Relaxed structures from a DFT study of the aqueous cleavage of the Ge-Si bond of Ge(OSiH3)3-SiH3 (a cluster model of SiGe under its native oxide) by water; 3 further explicit waters

They can include metastable forms and fragments. Learned potentials proposed many of the starting structures.

The reactants' complex (1 Ge, 20 H, 7 O and 4 Si atoms, singlet), relaxed in B3LYP-D4 in a continuum of water:
32
pbc="F F F"
Si -0.981 2.737 -1.351
O -0.62 1.147 -1.037
Ge -1.05 0.08 0.344
O 0.501 -0.153 1.224
Si 1.421 0.908 2.11
O -1.964 1.225 1.368
Si -2.835 1.29 2.764
Si -2.142 -1.973 -0.227
O 1.277 -0.104 -2.702
O 3.54 -0.428 -1.116
O 2.016 -2.322 0.203
O 0.7 -2.736 -2.211
H -0.351 3.056 -2.652
H -2.448 2.933 -1.44
H -0.43 3.62 -0.296
H 2.707 0.231 2.39
H 0.738 1.244 3.382
H 1.657 2.153 1.34
H -2.237 0.406 3.796
H -2.819 2.694 3.239
H -4.235 0.865 2.516
H -2.35 -1.973 -1.689
H -3.428 -1.935 0.507
H -1.284 -3.081 0.236
H 0.615 0.361 -2.15
H 2.102 -0.097 -2.162
H 3.095 -1.117 -0.563
H 3.761 0.288 -0.502
H 1.534 -2.578 -0.618
H 1.432 -1.66 0.626
H 0.875 -1.8 -2.489
H 1.2 -3.28 -2.838

The products' complex (1 Ge, 20 H, 7 O and 4 Si atoms, singlet), relaxed in B3LYP-D4 in a continuum of water:
32
pbc="F F F"
Si -1.446 -0.582 2.361
O -0.354 -0.648 1.102
Ge 0.873 0.509 0.549
O 0.919 1.814 1.723
Si 1.913 2.427 2.896
O 0.296 1.202 -0.974
Si -0.465 2.639 -1.337
Si -2.807 -0.904 -1.429
O 2.298 -2.169 -1.406
O 2.445 -0.228 0.382
O 0.1 -3.204 -0.073
O 1.082 -0.417 -3.176
H -0.745 -0.245 3.622
H -2.053 -1.927 2.454
H -2.483 0.437 2.081
H 1.142 3.472 3.606
H 2.311 1.356 3.841
H 3.125 3.018 2.28
H -1.516 2.93 -0.336
H 0.527 3.74 -1.351
H -1.058 2.469 -2.681
H -3.946 -1.08 -2.366
H -2.753 0.511 -0.995
H -1.548 -1.273 -2.113
H 2.447 -0.981 -0.292
H 1.543 -2.652 -0.995
H -3.014 -1.774 -0.247
H 1.886 -1.639 -2.13
H 0.347 -3.808 0.644
H -0.105 -2.356 0.374
H 0.277 -0.801 -3.557
H 0.759 0.164 -2.456

An intermediate (1 Ge, 20 H, 7 O and 4 Si atoms, singlet), relaxed in B3LYP-D4 in a continuum of water:
32
pbc="F F F"
Si -1.906 0.112 2.202
O -1.184 -0.088 0.726
Ge 0.516 0.437 0.269
O 1.017 0.191 2.119
Si 1.861 0.888 3.316
O -0.085 0.432 -1.61
Si -1.555 0.95 -2.118
Si 1.244 2.7 -0.008
O 0.518 -2.894 -1.407
O 1.6 -0.99 -0.154
O -1.822 -2.504 -0.43
O 0.663 -1.364 -3.458
H -3.367 0.001 1.953
H -1.623 1.449 2.775
H -1.527 -0.94 3.175
H 2.071 -0.094 4.415
H 3.203 1.356 2.865
H 1.156 2.067 3.894
H -2.087 2.052 -1.274
H -1.422 1.462 -3.509
H -2.567 -0.14 -2.14
H 0.139 3.499 -0.591
H 1.671 3.301 1.279
H 2.391 2.678 -0.95
H 1.008 -2.183 -0.829
H -0.456 -2.823 -1.086
H 2.066 -1.254 0.657
H 0.557 -2.451 -2.328
H -1.656 -1.607 -0.047
H -2.514 -2.373 -1.097
H 1.568 -1.262 -3.791
H 0.518 -0.61 -2.82

A reactant or product on its own (1 Ge, 10 H, 4 O and 3 Si atoms, singlet), relaxed in B3LYP-D4 in a continuum of water:
18
pbc="F F F"
O 2.127 -1.742 -0.932
Ge 0.825 -0.71 -0.348
O 1.475 0.92 -0.343
Si 1.574 2.173 0.738
O 0.323 -1.154 1.279
Si -1.131 -1.403 2.039
O -0.593 -0.777 -1.389
Si -1.462 0.31 -2.291
H 1.857 -2.671 -1.029
H 2.633 1.898 1.738
H 1.912 3.384 -0.041
H 0.276 2.353 1.432
H -1.748 -2.664 1.561
H -0.842 -1.495 3.487
H -2.05 -0.272 1.769
H -1.815 1.491 -1.467
H -0.671 0.749 -3.466
H -2.688 -0.389 -2.736
